Relaxed structures from a DFT study of N2 on Te's site in free-standing monolayer 2H-MoTe2

They can include metastable forms and reference structures, such as a clean host or a free molecule. Learned potentials proposed many of the starting structures, and made any amorphous part.

A slab (Mo36N2Te71, charge +2), relaxed in r2SCAN+rVV10:
109
Lattice="21.2375 0 0 -10.6187 18.3922 0 0 0 20" pbc="T T F"
Te 0.002 2.065 8.115
Te -8.82 17.34 8.221
Te 8.824 17.339 8.219
Te 3.498 2.058 8.296
Te 7.057 2.055 8.281
Te 10.617 2.052 8.268
Te 14.18 2.054 8.273
Te 17.743 2.057 8.29
Te -1.773 5.111 8.266
Te 1.778 5.111 8.272
Te 5.31 5.106 8.27
Te 8.845 5.11 8.272
Te 12.389 5.11 8.267
Te 15.928 5.106 8.259
Te -3.542 8.177 8.266
Te 0.003 8.191 8.253
Te 3.546 8.175 8.275
Te 7.081 8.169 8.278
Te 10.617 8.169 8.269
Te 14.155 8.171 8.268
Te -5.31 11.237 8.266
Te -1.771 11.246 8.271
Te 1.775 11.245 8.275
Te 5.312 11.234 8.274
Te 8.849 11.226 8.275
Te 12.388 11.227 8.271
Te -7.072 14.288 8.269
Te -3.543 14.31 8.274
Te 0.001 14.314 8.27
Te 3.545 14.308 8.276
Te 7.074 14.287 8.273
Te 10.619 14.282 8.256
Te -5.307 17.372 8.268
Te -1.776 17.382 8.275
Te 1.776 17.381 8.274
Te 5.309 17.37 8.265
Mo 0 6.139 10.048
Mo 7.11 18.39 10.048
Mo 10.62 18.359 10.012
Mo 7.059 0.011 10.073
Mo 10.619 0.013 10.066
Mo 14.18 0.012 10.068
Mo -1.654 3.086 10.072
Mo 1.655 3.085 10.077
Mo 5.274 3.078 10.083
Mo 8.841 3.07 10.069
Mo 12.399 3.069 10.064
Mo 15.964 3.078 10.073
Mo 3.55 6.125 10.073
Mo 7.072 6.125 10.074
Mo 10.619 6.129 10.068
Mo 14.167 6.125 10.064
Mo 17.689 6.125 10.063
Mo -1.765 9.19 10.061
Mo 1.767 9.19 10.066
Mo 5.314 9.194 10.074
Mo 8.853 9.187 10.074
Mo 12.386 9.187 10.069
Mo 15.925 9.194 10.063
Mo -3.548 12.262 10.067
Mo 0.001 12.268 10.066
Mo 3.55 12.262 10.072
Mo 7.083 12.251 10.073
Mo 10.619 12.256 10.067
Mo 14.156 12.251 10.067
Mo -5.322 15.336 10.069
Mo -1.773 15.334 10.068
Mo 1.774 15.334 10.068
Mo 5.322 15.337 10.07
Mo 8.862 15.323 10.053
Mo 12.379 15.321 10.052
Mo -7.108 18.39 10.052
N 0.001 1.587 11.016
N -0.002 2.687 11.5
Te 17.778 2.063 11.848
Te -8.858 17.358 11.843
Te 8.859 17.361 11.842
Te 3.458 2.061 11.856
Te 7.063 2.053 11.868
Te 10.621 2.052 11.861
Te 14.178 2.055 11.862
Te -1.77 5.141 11.854
Te 1.767 5.139 11.859
Te 5.309 5.113 11.885
Te 8.851 5.108 11.867
Te 12.392 5.108 11.861
Te 15.93 5.114 11.873
Te -3.541 8.178 11.858
Te -0.001 8.175 11.864
Te 3.54 8.179 11.867
Te 7.082 8.17 11.872
Te 10.622 8.166 11.871
Te 14.16 8.169 11.863
Te -5.31 11.235 11.866
Te -1.771 11.241 11.858
Te 1.77 11.242 11.862
Te 5.312 11.237 11.874
Te 8.853 11.231 11.871
Te 12.388 11.229 11.866
Te -7.085 14.297 11.859
Te -3.544 14.31 11.862
Te 0 14.313 11.864
Te 3.545 14.313 11.865
Te 7.087 14.301 11.861
Te 10.62 14.294 11.863
Te -5.328 17.381 11.866
Te -1.774 17.381 11.861
Te 1.777 17.382 11.859
Te 5.33 17.385 11.863

A slab (Mo36N2Te71), relaxed in r2SCAN+rVV10:
109
Lattice="21.2375 0 0 -10.6187 18.3922 0 0 0 20" pbc="T T F"
Te -0.002 2.082 8.114
Te 3.59 2.026 8.18
Te 7.094 2.036 8.227
Te 10.616 2.038 8.208
Te 14.126 2.034 8.188
Te 17.639 2.016 8.178
Te -1.787 5.085 8.179
Te 1.811 5.128 8.174
Te 5.329 5.129 8.204
Te 8.86 5.115 8.206
Te 12.387 5.116 8.218
Te 15.924 5.112 8.219
Te -0.001 8.14 8.238
Te -3.545 8.172 8.226
Te 3.555 8.199 8.203
Te 7.091 8.192 8.228
Te 10.625 8.19 8.224
Te 14.157 8.187 8.221
Te -5.315 11.243 8.235
Te -1.773 11.223 8.226
Te 1.767 11.229 8.23
Te 5.314 11.251 8.225
Te 8.855 11.256 8.224
Te 12.387 11.263 8.247
Te -7.095 14.329 8.233
Te -3.547 14.295 8.245
Te -0.006 14.288 8.224
Te 3.532 14.292 8.217
Te 7.087 14.312 8.244
Te 10.62 14.331 8.233
Te -5.282 17.349 8.196
Te -1.767 17.357 8.216
Te 1.757 17.354 8.218
Te 5.281 17.351 8.209
Te 8.832 17.361 8.175
Te -8.883 17.458 8.32
Mo 19.414 3.025 9.948
Mo 3.662 0.035 10.028
Mo 14.143 0.006 10.002
Mo 15.883 3.043 9.99
Mo 1.865 3.079 9.961
Mo 5.319 3.087 9.999
Mo 8.867 3.076 10.006
Mo 12.385 3.058 10.002
Mo -3.522 6.118 10.007
Mo 0.004 6.051 9.998
Mo 7.097 6.132 10.006
Mo 10.616 6.138 10.011
Mo 14.156 6.141 10.01
Mo 3.568 6.166 9.997
Mo -1.775 9.18 10.021
Mo 1.785 9.177 10.015
Mo 5.308 9.208 10.016
Mo 8.862 9.216 10.02
Mo 12.393 9.202 10.024
Mo 15.923 9.192 10.025
Mo -3.537 12.241 10.028
Mo -0.008 12.246 10.022
Mo -7.071 12.287 10.033
Mo 3.54 12.261 10.021
Mo 7.086 12.258 10.025
Mo 10.601 12.288 10.032
Mo -5.324 15.344 10.029
Mo -1.762 15.324 10.021
Mo 1.767 15.31 10.016
Mo 5.289 15.323 10.017
Mo 12.375 15.321 10.039
Mo 8.858 15.373 10.03
Mo -3.535 18.362 10.016
Mo -0.007 18.39 10.01
Mo 7.071 18.358 9.992
Mo 21.032 0.05 10.061
N 0.685 1.832 10.988
N -0.555 1.875 11.06
Te 3.599 2.04 11.816
Te 7.091 2.049 11.785
Te 10.62 2.043 11.804
Te 14.138 2.04 11.806
Te 17.652 2.026 11.777
Te -1.754 5.019 11.787
Te 1.799 5.071 11.779
Te 5.321 5.126 11.797
Te 8.856 5.113 11.809
Te 12.388 5.108 11.798
Te 15.928 5.095 11.787
Te 0.005 8.118 11.786
Te -3.537 8.15 11.813
Te 3.55 8.177 11.817
Te 7.087 8.179 11.801
Te 10.622 8.178 11.813
Te 14.157 8.172 11.82
Te -5.311 11.236 11.823
Te -1.767 11.217 11.823
Te 1.768 11.222 11.809
Te 5.31 11.243 11.818
Te 8.85 11.248 11.829
Te 12.386 11.255 11.813
Te -7.088 14.33 11.836
Te -3.54 14.298 11.808
Te 0 14.292 11.816
Te 3.532 14.298 11.819
Te 7.077 14.315 11.805
Te 10.611 14.33 11.837
Te -1.761 17.366 11.816
Te 1.764 17.364 11.799
Te 5.289 17.371 11.798
Te -8.891 17.45 11.768
Te -5.277 17.361 11.852
Te 8.781 17.386 11.886

A slab (Mo36N2Te71), relaxed in r2SCAN+rVV10:
109
Lattice="21.2375 0 0 -10.6187 18.3922 0 0 0 20" pbc="T T F"
Te 0.041 2.074 8.002
Te 3.609 2.027 8.23
Te 1.792 5.185 8.228
Te 7.108 2.039 8.337
Te 5.34 5.127 8.303
Te 8.877 5.117 8.347
Te -0.013 8.18 8.348
Te 3.551 8.205 8.335
Te 7.1 8.193 8.346
Te 7.079 14.309 8.347
Te 5.307 17.367 8.328
Te 10.633 2.043 8.352
Te 14.166 2.039 8.352
Te 17.739 2.055 8.388
Te -1.785 5.04 8.406
Te 12.411 5.116 8.38
Te 15.936 5.122 8.361
Te -3.54 8.155 8.399
Te 10.642 8.186 8.372
Te 14.173 8.182 8.396
Te -5.312 11.238 8.403
Te -1.782 11.231 8.393
Te 1.762 11.245 8.362
Te 12.405 11.246 8.397
Te 5.316 11.252 8.351
Te 8.866 11.253 8.381
Te -7.098 14.313 8.399
Te -3.556 14.301 8.395
Te -0.011 14.3 8.369
Te 3.539 14.307 8.369
Te 10.635 14.298 8.36
Te -8.929 17.389 8.415
Te -5.319 17.358 8.35
Te -1.772 17.362 8.363
Te 1.77 17.368 8.368
Te 8.89 17.398 8.4
Mo 1.828 3.107 9.958
Mo 7.066 0.003 10.143
Mo 3.531 0.05 10.111
Mo 5.304 3.08 10.09
Mo 8.861 3.072 10.14
Mo 0.039 6.106 10.108
Mo 3.55 6.124 10.089
Mo 7.089 6.136 10.125
Mo 1.768 9.186 10.142
Mo 5.321 9.203 10.139
Mo 7.049 18.376 10.135
Mo 10.613 0.008 10.154
Mo -0.058 0.35 10.162
Mo -1.522 2.855 10.156
Mo 12.397 3.054 10.156
Mo 15.896 3.103 10.154
Mo 10.626 6.139 10.16
Mo 14.183 6.131 10.181
Mo 17.675 6.107 10.192
Mo -5.298 9.194 10.198
Mo -1.76 9.173 10.179
Mo 8.86 9.196 10.16
Mo 12.397 9.198 10.186
Mo -7.072 12.271 10.199
Mo -3.545 12.257 10.192
Mo 0 12.26 10.17
Mo 3.544 12.252 10.153
Mo 7.07 12.274 10.156
Mo 10.632 12.278 10.181
Mo -5.33 15.348 10.18
Mo -1.771 15.329 10.17
Mo 1.761 15.322 10.159
Mo 5.319 15.346 10.15
Mo 8.864 15.263 10.152
Mo 12.355 15.303 10.196
Mo 3.561 18.385 10.151
N 0.32 2.24 10.903
N -0.442 1.805 11.818
Te 10.616 2.048 11.948
Te 3.492 2.095 11.867
Te 7.058 2.063 11.913
Te 17.729 2.052 11.89
Te -1.701 4.983 11.904
Te 1.791 5.051 11.868
Te 5.309 5.11 11.898
Te 8.845 5.112 11.937
Te 0.022 8.124 11.94
Te 3.548 8.15 11.913
Te 7.08 8.169 11.937
Te 1.776 11.223 11.948
Te 5.312 11.235 11.948
Te 3.546 14.306 11.939
Te -5.348 17.417 11.941
Te -1.783 17.385 11.948
Te 1.773 17.374 11.941
Te 8.882 17.387 11.882
Te -8.932 17.49 11.903
Te 14.166 2.034 11.953
Te 12.392 5.102 11.952
Te 15.934 5.093 11.995
Te -3.52 8.149 11.985
Te 10.618 8.173 11.967
Te 14.164 8.169 11.984
Te -5.306 11.24 11.995
Te -1.76 11.226 11.97
Te 8.843 11.244 11.952
Te 12.389 11.244 11.983
Te -7.091 14.332 11.99
Te -3.548 14.321 11.969
Te 0 14.305 11.963
Te 7.075 14.312 11.957
Te 10.606 14.31 11.998
Te 5.321 17.375 11.963

A slab (Mo36N2Te71), relaxed in r2SCAN+rVV10:
109
Lattice="21.2375 0 0 -10.6187 18.3922 0 0 0 20" pbc="T T F"
Te 0.004 2.081 8.114
Te 3.601 2.016 8.177
Te 7.113 2.035 8.19
Te 10.622 2.038 8.209
Te 14.143 2.036 8.226
Te 17.648 2.026 8.182
Te -1.81 5.128 8.174
Te 1.788 5.086 8.18
Te 5.316 5.112 8.221
Te 8.852 5.117 8.219
Te 12.378 5.116 8.208
Te 15.909 5.13 8.204
Te 0.002 8.14 8.239
Te -3.553 8.2 8.203
Te 3.547 8.172 8.228
Te 7.082 8.188 8.225
Te 10.613 8.19 8.226
Te 14.147 8.192 8.227
Te -1.764 11.23 8.23
Te 1.775 11.223 8.229
Te 5.317 11.244 8.239
Te -5.313 11.251 8.225
Te 8.851 11.263 8.249
Te 12.383 11.257 8.226
Te -7.085 14.312 8.244
Te -3.53 14.293 8.218
Te 0.008 14.288 8.226
Te 3.55 14.295 8.247
Te 7.096 14.329 8.236
Te 10.619 14.331 8.234
Te 5.285 17.349 8.199
Te -8.831 17.362 8.177
Te -5.279 17.351 8.209
Te -1.755 17.355 8.219
Te 1.769 17.357 8.219
Te 8.884 17.458 8.32
Mo 1.827 3.024 9.947
Mo 7.097 0.006 10.003
Mo 17.58 0.035 10.03
Mo 5.355 3.043 9.991
Mo 8.855 3.06 10.004
Mo 12.372 3.075 10.007
Mo 15.917 3.088 9.999
Mo 19.376 3.078 9.961
Mo -0.004 6.051 9.999
Mo 3.524 6.118 10.01
Mo 7.083 6.141 10.012
Mo 10.621 6.138 10.013
Mo 14.142 6.134 10.006
Mo 17.671 6.165 9.997
Mo -5.307 9.208 10.017
Mo -1.783 9.178 10.016
Mo 1.776 9.18 10.023
Mo 5.315 9.192 10.029
Mo 8.846 9.203 10.027
Mo 12.378 9.216 10.021
Mo 0.009 12.247 10.024
Mo 3.539 12.242 10.031
Mo -3.537 12.26 10.021
Mo 7.074 12.286 10.036
Mo 10.637 12.288 10.033
Mo 14.154 12.259 10.026
Mo -5.288 15.324 10.017
Mo -1.765 15.311 10.017
Mo 1.765 15.324 10.024
Mo 5.325 15.344 10.032
Mo 8.865 15.323 10.041
Mo -8.855 15.373 10.031
Mo -7.069 18.36 9.992
Mo 0.008 18.39 10.011
Mo 3.537 18.365 10.018
Mo 0.206 0.052 10.063
N -0.682 1.834 10.99
N 0.559 1.873 11.062
Te 3.586 2.026 11.778
Te 7.101 2.04 11.807
Te 10.62 2.044 11.805
Te 14.148 2.05 11.788
Te 17.639 2.041 11.816
Te 1.754 5.016 11.787
Te -1.798 5.07 11.779
Te 5.311 5.095 11.789
Te 8.851 5.108 11.801
Te 12.383 5.113 11.809
Te 15.917 5.126 11.797
Te -0.005 8.117 11.788
Te 3.538 8.15 11.816
Te -3.549 8.177 11.817
Te 7.082 8.172 11.822
Te 10.617 8.179 11.815
Te 14.152 8.18 11.803
Te -5.308 11.244 11.818
Te -1.767 11.222 11.811
Te 1.768 11.217 11.825
Te 5.313 11.237 11.827
Te 12.39 11.248 11.829
Te 8.853 11.255 11.817
Te -7.074 14.316 11.806
Te -3.531 14.298 11.819
Te 0.002 14.292 11.817
Te 3.542 14.299 11.812
Te 7.091 14.331 11.838
Te 10.629 14.33 11.838
Te -5.287 17.371 11.798
Te -1.763 17.364 11.801
Te 1.763 17.367 11.817
Te 8.893 17.451 11.771
Te -8.779 17.387 11.886
Te 5.279 17.362 11.853

A slab (Mo36N2Te71, net moment 2 μB), relaxed in r2SCAN+rVV10:
109
Lattice="21.2375 0 0 -10.6187 18.3922 0 0 0 20" pbc="T T F"
Te 0.044 2.019 8.004
Te 3.579 2.041 8.222
Te -8.826 17.338 8.222
Te 7.094 2.042 8.294
Te 10.615 2.045 8.32
Te 14.137 2.044 8.302
Te 1.758 5.1 8.261
Te 5.307 5.114 8.298
Te 8.841 5.115 8.323
Te 12.373 5.114 8.335
Te 15.899 5.126 8.305
Te -3.55 8.193 8.303
Te -0.011 8.155 8.314
Te 3.528 8.162 8.334
Te 7.069 8.18 8.331
Te 10.606 8.182 8.33
Te 14.147 8.186 8.335
Te -5.312 11.242 8.32
Te -1.764 11.227 8.336
Te 1.774 11.23 8.331
Te 5.309 11.24 8.336
Te 8.839 11.245 8.33
Te 12.379 11.244 8.323
Te -7.07 14.293 8.294
Te -3.524 14.294 8.309
Te 0.013 14.298 8.323
Te 3.55 14.306 8.331
Te 7.085 14.322 8.333
Te 10.614 14.305 8.297
Te -5.279 17.353 8.265
Te -1.752 17.363 8.309
Te 1.784 17.372 8.335
Te 5.321 17.39 8.313
Te 8.852 17.385 8.26
Te 17.738 2.114 8.399
Te -1.81 5.039 8.4
Mo 3.542 -0.001 10.019
Mo 0.059 0.092 9.958
Mo 1.719 2.969 9.958
Mo 10.617 0.004 10.114
Mo 14.179 0.022 10.12
Mo 17.729 0.001 10.096
Mo -1.458 2.886 10.138
Mo 5.301 3.058 10.07
Mo 8.839 3.065 10.109
Mo 12.38 3.058 10.121
Mo 15.838 3.11 10.119
Mo 0.014 6.104 10.097
Mo 3.517 6.079 10.095
Mo 7.062 6.126 10.113
Mo 10.602 6.138 10.124
Mo 14.148 6.137 10.124
Mo 17.614 6.187 10.119
Mo -5.307 9.208 10.121
Mo -1.778 9.168 10.121
Mo 1.75 9.179 10.12
Mo 5.299 9.19 10.127
Mo 8.84 9.202 10.127
Mo 12.374 9.208 10.124
Mo -7.083 12.271 10.109
Mo -3.544 12.261 10.114
Mo 0.008 12.258 10.122
Mo 3.542 12.26 10.128
Mo 7.08 12.274 10.126
Mo 10.614 12.279 10.113
Mo -8.846 15.338 10.07
Mo -5.307 15.33 10.084
Mo -1.763 15.323 10.108
Mo 1.777 15.322 10.122
Mo 5.314 15.353 10.119
Mo 8.883 15.373 10.094
Mo -3.54 18.389 10.084
N 0.188 1.935 10.993
Te 3.472 2.028 11.816
Te 17.728 2.093 11.829
Te -1.797 5.058 11.83
Te -8.87 17.437 11.816
Te 8.949 17.477 11.85
Te 7.052 2.035 11.884
Te 10.602 2.043 11.911
Te 14.138 2.044 11.938
Te 1.728 4.969 11.851
Te 5.286 5.079 11.892
Te 8.829 5.104 11.91
Te 12.372 5.111 11.913
Te 15.905 5.123 11.94
Te -0.007 8.128 11.912
Te 3.517 8.126 11.898
Te -3.549 8.192 11.939
Te 7.067 8.167 11.917
Te 10.608 8.181 11.922
Te 14.149 8.188 11.913
Te -1.77 11.229 11.904
Te 1.77 11.224 11.917
Te 5.31 11.24 11.921
Te -5.317 11.255 11.911
Te 8.85 11.255 11.917
Te 12.383 11.26 11.91
Te -7.085 14.333 11.884
Te -3.546 14.314 11.896
Te 0.001 14.305 11.913
Te 3.553 14.313 11.916
Te 7.11 14.349 11.897
Te 10.633 14.341 11.892
Te -5.336 17.386 11.859
Te -1.781 17.372 11.896
Te 1.779 17.377 11.904
Te 5.347 17.4 11.911
N -0.474 2.317 11.996

A slab (Mo36N2Te71, charge +1, net moment 1 μB), relaxed in r2SCAN+rVV10:
109
Lattice="21.2375 0 0 -10.6187 18.3922 0 0 0 20" pbc="T T F"
Te -0.001 2.044 8.012
Te 3.545 2.055 8.216
Te 1.771 5.106 8.238
Te -8.855 17.36 8.216
Te -5.301 17.366 8.247
Te 8.852 17.371 8.238
Te 7.083 2.049 8.273
Te 10.621 2.048 8.29
Te 14.159 2.043 8.291
Te 17.723 2.057 8.308
Te -1.769 5.081 8.308
Te 5.314 5.115 8.267
Te 8.851 5.114 8.292
Te 12.39 5.113 8.299
Te 15.928 5.109 8.278
Te -3.538 8.174 8.292
Te 0.004 8.181 8.268
Te 3.543 8.167 8.292
Te 7.082 8.176 8.295
Te 10.618 8.175 8.295
Te 14.156 8.171 8.299
Te -5.312 11.236 8.29
Te -1.768 11.236 8.294
Te 1.777 11.237 8.292
Te 5.316 11.236 8.295
Te 8.849 11.237 8.295
Te 12.386 11.236 8.292
Te -7.082 14.3 8.273
Te -3.538 14.301 8.283
Te 0.005 14.303 8.287
Te 3.545 14.3 8.292
Te 7.087 14.306 8.292
Te 10.616 14.298 8.267
Te -1.765 17.371 8.283
Te 1.774 17.371 8.294
Te 5.306 17.364 8.268
Mo 3.518 0.013 10.009
Mo 0.015 0.117 9.955
Mo 1.676 2.994 9.955
Mo 5.287 3.071 10.05
Mo 7.064 0.003 10.063
Mo 10.619 0.006 10.083
Mo 14.178 -0.001 10.082
Mo -1.601 2.968 10.067
Mo 8.843 3.067 10.081
Mo 12.392 3.067 10.089
Mo 15.933 3.079 10.083
Mo 0.015 6.123 10.054
Mo 3.529 6.093 10.065
Mo 7.071 6.126 10.083
Mo 10.618 6.134 10.093
Mo 14.172 6.123 10.093
Mo 17.689 6.12 10.083
Mo -5.308 9.193 10.089
Mo -1.759 9.18 10.083
Mo 1.765 9.183 10.081
Mo 5.31 9.189 10.09
Mo 8.852 9.195 10.094
Mo 12.386 9.195 10.093
Mo -7.083 12.266 10.082
Mo -3.544 12.259 10.083
Mo 0.005 12.26 10.086
Mo 3.548 12.257 10.089
Mo 7.086 12.264 10.09
Mo 10.619 12.271 10.083
Mo -5.319 15.338 10.063
Mo -1.769 15.327 10.079
Mo 1.774 15.324 10.085
Mo 5.319 15.338 10.081
Mo 12.373 15.344 10.05
Mo 8.876 15.355 10.065
Mo 7.094 18.383 10.053
N 0.109 1.981 11.009
Te 3.452 2.047 11.8
Te 17.733 2.03 11.823
Te 1.736 5.007 11.825
Te -1.74 5.085 11.823
Te -8.895 17.445 11.8
Te -5.349 17.394 11.842
Te 8.921 17.451 11.825
Te 7.049 2.044 11.858
Te 10.612 2.045 11.881
Te 14.165 2.039 11.88
Te 5.294 5.09 11.869
Te 8.841 5.106 11.882
Te 12.39 5.109 11.886
Te 15.939 5.103 11.9
Te 3.531 8.14 11.868
Te -3.532 8.171 11.88
Te 0.009 8.151 11.877
Te 7.077 8.167 11.885
Te 10.618 8.175 11.893
Te 14.159 8.173 11.886
Te -5.314 11.245 11.881
Te -1.768 11.235 11.875
Te 1.774 11.23 11.879
Te 5.316 11.236 11.886
Te 8.854 11.246 11.886
Te 12.387 11.249 11.882
Te -7.095 14.332 11.859
Te -3.552 14.315 11.867
Te -0.001 14.306 11.879
Te 3.55 14.307 11.879
Te 7.105 14.33 11.868
Te 10.627 14.328 11.869
Te -1.785 17.377 11.867
Te 1.775 17.372 11.875
Te 5.335 17.374 11.877
N -0.538 2.354 11.988

A slab (Mo36N2Te71, charge +1, net moment 1 μB), relaxed in r2SCAN+rVV10:
109
Lattice="21.2375 0 0 -10.6187 18.3922 0 0 0 20" pbc="T T F"
Te 3.602 2.028 8.177
Te 7.107 2.038 8.205
Te 10.619 2.039 8.214
Te 14.131 2.037 8.204
Te 17.639 2.027 8.177
Te 0.003 2.109 8.157
Te -1.797 5.102 8.189
Te 1.799 5.098 8.193
Te 5.322 5.12 8.225
Te 8.856 5.119 8.216
Te 12.382 5.118 8.215
Te 15.916 5.121 8.222
Te -3.548 8.18 8.225
Te 3.55 8.178 8.226
Te 7.087 8.188 8.229
Te 10.619 8.189 8.23
Te 14.151 8.189 8.226
Te -5.316 11.246 8.241
Te -1.769 11.225 8.237
Te 1.772 11.225 8.238
Te 5.318 11.245 8.243
Te 8.854 11.254 8.239
Te 12.384 11.254 8.237
Te -7.095 14.32 8.243
Te -3.541 14.295 8.234
Te 0.002 14.29 8.237
Te 3.545 14.296 8.237
Te 7.098 14.321 8.245
Te 10.619 14.322 8.241
Te -8.873 17.403 8.237
Te -5.295 17.355 8.221
Te -1.765 17.359 8.224
Te 1.769 17.359 8.226
Te 5.298 17.355 8.223
Te 8.877 17.407 8.244
Te 0.002 8.137 8.253
Mo 3.545 0.009 10.004
Mo 7.085 0.005 10.015
Mo 10.62 -0.001 10.017
Mo 14.156 0.005 10.016
Mo 17.692 0.012 10.007
Mo 1.858 3.044 9.975
Mo 5.343 3.054 10.003
Mo 8.857 3.071 10.01
Mo 12.382 3.07 10.009
Mo 15.894 3.057 10.001
Mo 19.382 3.052 9.974
Mo -0.001 6.041 10.014
Mo -3.537 6.131 10.016
Mo 3.537 6.131 10.019
Mo 7.093 6.139 10.017
Mo 10.619 6.136 10.017
Mo 14.146 6.14 10.015
Mo -1.781 9.177 10.03
Mo 1.783 9.176 10.031
Mo 5.315 9.192 10.031
Mo 8.852 9.208 10.03
Mo 12.387 9.208 10.029
Mo 15.923 9.192 10.029
Mo 0.001 12.244 10.033
Mo -3.537 12.255 10.033
Mo 3.54 12.255 10.035
Mo 7.09 12.275 10.037
Mo 10.621 12.279 10.039
Mo 14.149 12.273 10.035
Mo -5.311 15.327 10.03
Mo -1.771 15.321 10.027
Mo 1.774 15.321 10.028
Mo 5.315 15.329 10.032
Mo -8.866 15.359 10.041
Mo 8.869 15.358 10.043
Mo 0.012 0.088 10.054
N 0.608 1.94 11.178
N -0.606 1.964 11.159
Te 3.608 2.036 11.812
Te 7.104 2.046 11.811
Te 10.62 2.046 11.809
Te 14.136 2.048 11.811
Te 17.629 2.041 11.811
Te 1.779 5.045 11.803
Te -1.78 5.051 11.804
Te 5.322 5.106 11.801
Te 8.856 5.111 11.813
Te 12.384 5.111 11.812
Te 15.915 5.108 11.8
Te 0.001 8.118 11.799
Te -3.546 8.162 11.826
Te 3.547 8.161 11.829
Te 7.087 8.174 11.824
Te 10.62 8.177 11.82
Te 14.152 8.175 11.823
Te -5.314 11.239 11.825
Te -1.768 11.221 11.827
Te 1.77 11.221 11.828
Te 5.316 11.239 11.827
Te 8.853 11.247 11.832
Te 12.387 11.246 11.832
Te -7.086 14.322 11.828
Te -3.539 14.302 11.825
Te 0.001 14.296 11.821
Te 3.542 14.302 11.827
Te 7.09 14.323 11.831
Te 10.621 14.32 11.843
Te -8.853 17.419 11.834
Te -5.307 17.376 11.812
Te -1.767 17.37 11.814
Te 1.77 17.37 11.815
Te 5.31 17.377 11.816
Te 8.865 17.424 11.831

A slab (Mo36N2Te71, charge +1, net moment 1 μB), relaxed in r2SCAN+rVV10:
109
Lattice="21.2375 0 0 -10.6187 18.3922 0 0 0 20" pbc="T T F"
Te 0.008 2.063 8.024
Te 3.594 2.031 8.226
Te 1.786 5.179 8.225
Te 7.102 2.041 8.321
Te 10.632 2.045 8.337
Te 14.169 2.039 8.345
Te 5.339 5.127 8.288
Te 8.877 5.118 8.328
Te 15.944 5.115 8.349
Te -0.011 8.189 8.329
Te 3.551 8.202 8.315
Te 7.102 8.19 8.327
Te 1.762 11.245 8.343
Te 5.316 11.248 8.332
Te 3.535 14.305 8.349
Te 7.074 14.303 8.326
Te 10.634 14.302 8.348
Te -5.32 17.36 8.336
Te -1.774 17.365 8.346
Te 1.765 17.368 8.347
Te 5.298 17.36 8.311
Te 17.724 2.041 8.352
Te -1.772 5.052 8.384
Te 12.412 5.116 8.358
Te -3.539 8.158 8.38
Te 10.641 8.184 8.352
Te 14.171 8.177 8.375
Te -5.314 11.236 8.385
Te -1.783 11.234 8.372
Te 8.866 11.249 8.357
Te 12.401 11.243 8.377
Te -7.092 14.309 8.376
Te -3.557 14.301 8.376
Te -0.013 14.3 8.352
Te -8.921 17.387 8.402
Te 8.879 17.394 8.38
Mo 1.8 3.096 9.96
Mo 3.525 0.049 10.1
Mo 7.065 0.006 10.127
Mo 10.614 0.008 10.138
Mo -1.594 2.887 10.136
Mo 5.297 3.082 10.078
Mo 8.857 3.075 10.124
Mo 12.398 3.062 10.14
Mo 15.927 3.084 10.142
Mo 0.029 6.112 10.095
Mo 3.548 6.123 10.076
Mo 7.09 6.136 10.109
Mo 10.63 6.137 10.143
Mo 1.771 9.186 10.125
Mo 5.322 9.198 10.121
Mo 8.861 9.197 10.141
Mo 3.544 12.251 10.135
Mo 7.076 12.268 10.137
Mo 1.76 15.324 10.141
Mo 5.318 15.34 10.133
Mo 8.848 15.273 10.136
Mo 3.555 18.38 10.135
Mo 7.044 18.379 10.116
Mo -0.063 0.315 10.153
Mo 14.185 6.126 10.163
Mo 17.705 6.097 10.171
Mo -5.302 9.186 10.179
Mo -1.76 9.176 10.16
Mo 12.398 9.195 10.168
Mo -7.08 12.27 10.181
Mo -3.546 12.257 10.174
Mo -0.002 12.258 10.152
Mo 10.627 12.275 10.163
Mo -5.332 15.344 10.164
Mo -1.775 15.33 10.153
Mo 12.369 15.317 10.177
N 0.31 2.242 10.926
N -0.477 1.795 11.784
Te 10.615 2.05 11.931
Te 14.164 2.032 11.933
Te 17.714 2.029 11.897
Te 3.492 2.095 11.859
Te 7.057 2.065 11.899
Te -1.699 5.001 11.899
Te 1.788 5.06 11.856
Te 5.31 5.112 11.886
Te 8.847 5.113 11.922
Te 12.394 5.104 11.94
Te 0.023 8.137 11.927
Te 3.549 8.151 11.9
Te 7.082 8.168 11.921
Te 1.777 11.225 11.932
Te 5.312 11.231 11.93
Te 8.843 11.24 11.938
Te -0.002 14.305 11.946
Te 3.542 14.303 11.924
Te 7.067 14.302 11.942
Te -5.345 17.415 11.927
Te -1.784 17.386 11.933
Te 1.768 17.372 11.929
Te 5.313 17.367 11.946
Te 8.861 17.377 11.872
Te -8.923 17.481 11.896
Te 15.942 5.09 11.973
Te -3.519 8.148 11.964
Te 10.618 8.172 11.95
Te 14.163 8.165 11.968
Te -5.308 11.237 11.974
Te -1.762 11.229 11.955
Te 12.385 11.241 11.967
Te -7.088 14.327 11.976
Te -3.548 14.32 11.954
Te 10.606 14.312 11.973
